Relaxed surfaces of Ca4Ir6O19 (I23)

Miller indices refer to the conventional cell with roughly a = 9.2 Å. A slab's termination, or an adsorbate's site, needn't be the most stable one. Unless it was free, the lattice is the bulk crystal's, which may come from another functional.

A (110) slab (16 Ca, 24 Ir and 76 O atoms), relaxed in RPBE with the first 58 atoms held:
116
Lattice="9.2383 0 0 0 13.0649 0 0 0 28.047" pbc="T T F"
Ca 7.921 0 11.199
O 3.011 1.947 11.161
Ca 3.301 6.532 11.199
O 7.63 8.48 11.161
O 6.228 1.826 11.283
O 1.608 8.358 11.283
O 7.287 4.343 11.404
O 2.668 10.875 11.404
Ir 0 4.331 11.537
O 1.951 4.464 11.525
Ir 4.619 10.863 11.537
O 6.57 10.997 11.525
O 0 2.35 11.685
O 4.619 4.183 11.685
O 4.619 8.882 11.685
O 0 10.715 11.685
O 9.152 6.29 11.853
O 4.533 12.823 11.853
Ir 3.114 3.266 12.602
Ir 6.124 3.266 12.602
Ir 1.505 9.799 12.602
Ir 7.733 9.799 12.602
O 9.152 0.242 13.351
O 4.533 6.775 13.351
O 4.619 2.35 13.519
O 0 4.183 13.519
O 0 8.882 13.519
O 4.619 10.715 13.519
O 1.951 2.068 13.678
Ir 0 2.202 13.666
O 6.57 8.6 13.678
Ir 4.619 8.734 13.666
O 7.287 2.19 13.8
O 2.668 8.722 13.8
O 6.228 4.707 13.921
O 1.608 11.239 13.921
Ca 3.301 0 14.005
O 3.011 4.585 14.042
Ca 7.921 6.532 14.005
O 7.63 11.117 14.042
Ir 4.619 5.468 14.804
Ir 0 12 14.804
O 0.086 2.517 15.626
O 4.705 9.049 15.626
O 1.296 0 15.868
O 4.619 0 15.868
O 7.942 0 15.868
Ca 5.937 1.864 15.868
Ca 1.318 4.669 15.868
O 0 6.532 15.868
O 3.323 6.532 15.868
O 5.916 6.532 15.868
Ca 1.318 8.396 15.868
Ca 5.937 11.201 15.868
O 4.705 4.015 16.11
O 0.086 10.548 16.11
Ir 0 1.064 16.932
Ir 4.619 7.597 16.932
O 7.731 4.104 8.28
O 3.112 10.637 8.28
O 1.358 3.723 8.47
O 5.977 10.255 8.47
Ir 0.007 4.817 8.879
Ir 4.626 11.35 8.879
O 4.713 2.423 9.094
O 0.094 8.956 9.094
O 8.023 6.421 9.362
O 3.404 12.954 9.362
Ca 5.738 4.523 9.527
O 1.171 6.282 9.476
Ca 1.119 11.055 9.527
O 5.79 12.815 9.476
Ca 1.418 1.61 9.578
O 4.765 6.446 9.614
Ca 6.037 8.142 9.578
O 0.145 12.978 9.614
Ir 4.634 1.054 10.289
Ir 0.015 7.586 10.289
Ca 3.215 0.023 17.667
Ca 7.835 6.555 17.667
O 7.61 1.835 17.797
O 2.991 8.368 17.797
O 1.52 1.865 17.896
O 6.139 8.397 17.896
O 2.606 4.412 18.03
O 7.225 10.945 18.03
O 4.626 2.351 18.079
Ir 4.609 4.352 18.074
O 0.006 8.884 18.079
Ir 9.228 10.885 18.074
O 6.576 4.531 18.219
O 1.957 11.063 18.219
O 9.225 4.119 18.296
O 4.606 10.651 18.296
O 4.519 6.278 18.398
O 9.138 12.81 18.398
Ir 7.661 3.214 19.152
Ir 3.042 9.747 19.152
Ir 1.441 3.279 19.297
Ir 6.06 9.812 19.297
O 4.718 0.17 19.566
Ca 2.464 6.445 19.608
O 0.099 6.702 19.566
Ca 7.083 12.978 19.608
Ir 4.52 2.002 19.97
O 4.543 3.977 19.985
Ir 9.139 8.534 19.97
O 9.163 10.509 19.985
O 9.138 2.413 20.119
O 4.518 8.946 20.119
O 2.682 2.051 20.295
O 6.453 2.136 20.304
O 7.301 8.583 20.295
O 1.834 8.669 20.304
O 1.703 4.541 20.587
O 6.322 11.073 20.587

A (110) slab with Cl added as an adsorbate (16 Ca, 1 Cl, 24 Ir and 76 O atoms), relaxed in RPBE with the first 78 atoms held:
117
Lattice="9.2383 0 0 0 13.0649 0 0 0 28.047" pbc="T T F"
O 7.731 4.104 7.03
O 3.112 10.637 7.03
O 1.358 3.723 7.22
O 5.977 10.255 7.22
Ir 0.007 4.817 7.629
Ir 4.626 11.35 7.629
O 4.713 2.423 7.844
O 0.094 8.956 7.844
O 8.023 6.421 8.112
O 3.404 12.954 8.112
O 1.171 6.282 8.226
O 5.79 12.815 8.226
Ca 1.418 1.61 8.328
Ca 5.738 4.523 8.277
Ca 6.037 8.142 8.328
Ca 1.119 11.055 8.277
O 4.765 6.446 8.364
O 0.145 12.978 8.364
Ir 4.634 1.054 9.039
Ir 0.015 7.586 9.039
Ca 7.921 0 9.949
O 3.011 1.947 9.911
Ca 3.301 6.532 9.949
O 7.63 8.48 9.911
O 6.228 1.826 10.033
O 1.608 8.358 10.033
O 7.287 4.343 10.154
O 2.668 10.875 10.154
Ir 0 4.331 10.287
O 1.951 4.464 10.275
Ir 4.619 10.863 10.287
O 6.57 10.997 10.275
O 0 2.35 10.435
O 4.619 4.183 10.435
O 4.619 8.882 10.435
O 0 10.715 10.435
O 9.152 6.29 10.603
O 4.533 12.823 10.603
Ir 3.114 3.266 11.352
Ir 6.124 3.266 11.352
Ir 1.505 9.799 11.352
Ir 7.733 9.799 11.352
O 9.152 0.242 12.101
O 4.533 6.775 12.101
O 4.619 2.35 12.269
O 0 4.183 12.269
O 0 8.882 12.269
O 4.619 10.715 12.269
O 1.951 2.068 12.428
Ir 0 2.202 12.416
O 6.57 8.6 12.428
Ir 4.619 8.734 12.416
O 7.287 2.19 12.55
O 2.668 8.722 12.55
O 6.228 4.707 12.671
O 1.608 11.239 12.671
Ca 3.301 0 12.755
O 3.011 4.585 12.792
Ca 7.921 6.532 12.755
O 7.63 11.117 12.792
Ir 4.619 5.468 13.554
Ir 0 12 13.554
O 0.086 2.517 14.376
O 4.705 9.049 14.376
O 1.296 0 14.618
O 4.619 0 14.618
O 7.942 0 14.618
Ca 5.937 1.864 14.618
Ca 1.318 4.669 14.618
O 0 6.532 14.618
O 3.323 6.532 14.618
O 5.916 6.532 14.618
Ca 1.318 8.396 14.618
Ca 5.937 11.201 14.618
O 4.705 4.015 14.86
O 0.086 10.548 14.86
Ir 0 1.064 15.682
Ir 4.619 7.597 15.682
Ca 3.215 0.018 16.422
Ca 7.875 6.675 16.45
O 3.013 8.386 16.519
O 7.616 1.84 16.551
O 1.52 1.871 16.64
O 6.141 8.404 16.598
O 4.634 2.369 16.828
O 2.616 4.419 16.791
Ir 4.621 4.366 16.824
Ir 0.028 10.812 16.826
O 7.276 10.901 16.79
O 0.041 8.839 16.868
O 6.585 4.571 16.971
O 1.994 11.02 16.963
O 9.231 4.154 17.057
O 4.658 10.673 17.075
O 9.162 12.765 17.095
O 4.517 6.295 17.157
Ir 7.662 3.241 17.891
Ir 3.105 9.727 17.896
Ir 1.447 3.289 18.042
Ir 6.139 9.798 18.048
O 4.731 0.191 18.312
Ca 7.1 13.009 18.346
O 0.142 6.779 18.4
Ca 2.546 6.437 18.478
Ir 4.524 2.021 18.718
O 4.546 4.001 18.738
O 9.216 10.442 18.725
O 9.137 2.426 18.849
O 4.59 8.942 18.843
Ir 9.227 8.541 18.934
O 2.686 2.065 19.044
O 6.46 2.158 19.044
O 7.282 8.55 18.971
O 1.97 8.668 19.073
O 1.681 4.548 19.344
O 6.371 11.093 19.313
Cl 9.196 8.421 21.231

A (110) slab with Cl added as an adsorbate (16 Ca, 1 Cl, 24 Ir and 76 O atoms), relaxed in RPBE with the first 78 atoms held:
117
Lattice="9.2383 0 0 0 13.0649 0 0 0 28.047" pbc="T T F"
O 7.731 4.104 7.03
O 3.112 10.637 7.03
O 1.358 3.723 7.22
O 5.977 10.255 7.22
Ir 0.007 4.817 7.629
Ir 4.626 11.35 7.629
O 4.713 2.423 7.844
O 0.094 8.956 7.844
O 8.023 6.421 8.112
O 3.404 12.954 8.112
O 1.171 6.282 8.226
O 5.79 12.815 8.226
Ca 1.418 1.61 8.328
Ca 5.738 4.523 8.277
Ca 6.037 8.142 8.328
Ca 1.119 11.055 8.277
O 4.765 6.446 8.364
O 0.145 12.978 8.364
Ir 4.634 1.054 9.039
Ir 0.015 7.586 9.039
Ca 7.921 0 9.949
O 3.011 1.947 9.911
Ca 3.301 6.532 9.949
O 7.63 8.48 9.911
O 6.228 1.826 10.033
O 1.608 8.358 10.033
O 7.287 4.343 10.154
O 2.668 10.875 10.154
Ir 0 4.331 10.287
O 1.951 4.464 10.275
Ir 4.619 10.863 10.287
O 6.57 10.997 10.275
O 0 2.35 10.435
O 4.619 4.183 10.435
O 4.619 8.882 10.435
O 0 10.715 10.435
O 9.152 6.29 10.603
O 4.533 12.823 10.603
Ir 3.114 3.266 11.352
Ir 6.124 3.266 11.352
Ir 1.505 9.799 11.352
Ir 7.733 9.799 11.352
O 9.152 0.242 12.101
O 4.533 6.775 12.101
O 4.619 2.35 12.269
O 0 4.183 12.269
O 0 8.882 12.269
O 4.619 10.715 12.269
O 1.951 2.068 12.428
Ir 0 2.202 12.416
O 6.57 8.6 12.428
Ir 4.619 8.734 12.416
O 7.287 2.19 12.55
O 2.668 8.722 12.55
O 6.228 4.707 12.671
O 1.608 11.239 12.671
Ca 3.301 0 12.755
O 3.011 4.585 12.792
Ca 7.921 6.532 12.755
O 7.63 11.117 12.792
Ir 4.619 5.468 13.554
Ir 0 12 13.554
O 0.086 2.517 14.376
O 4.705 9.049 14.376
O 1.296 0 14.618
O 4.619 0 14.618
O 7.942 0 14.618
Ca 5.937 1.864 14.618
Ca 1.318 4.669 14.618
O 0 6.532 14.618
O 3.323 6.532 14.618
O 5.916 6.532 14.618
Ca 1.318 8.396 14.618
Ca 5.937 11.201 14.618
O 4.705 4.015 14.86
O 0.086 10.548 14.86
Ir 0 1.064 15.682
Ir 4.619 7.597 15.682
Ca 3.197 0.009 16.394
Ca 7.841 6.477 16.461
O 7.594 1.85 16.563
O 1.561 1.87 16.606
O 3.008 8.368 16.557
O 6.148 8.368 16.659
O 4.589 2.318 16.803
Ir 4.588 4.317 16.801
O 2.581 4.4 16.764
O 0.028 8.885 16.818
Ir 0.024 10.876 16.818
O 7.261 10.934 16.756
O 6.54 4.443 16.884
O 1.992 11.035 16.948
O 4.642 10.628 17.047
O 9.188 4.105 17.127
O 4.516 6.246 17.128
O 9.201 12.805 17.133
Ir 3.083 9.737 17.914
Ir 7.635 3.261 18.026
Ir 6.105 9.806 18.035
Ir 1.416 3.219 18.051
O 4.715 0.126 18.271
O 0.229 6.725 18.263
Ca 7.115 13.007 18.267
Ca 2.532 6.407 18.41
Ir 4.498 1.953 18.682
O 4.478 3.92 18.696
Ir 9.193 8.529 18.705
O 9.223 10.5 18.731
O 9.153 2.318 18.847
O 4.566 8.958 18.888
O 2.67 1.944 19.036
O 6.413 2.064 19.046
O 7.36 8.571 19.034
O 1.888 8.674 19.081
O 1.825 4.438 19.328
O 6.396 11.077 19.304
Cl 7.464 4.818 19.761
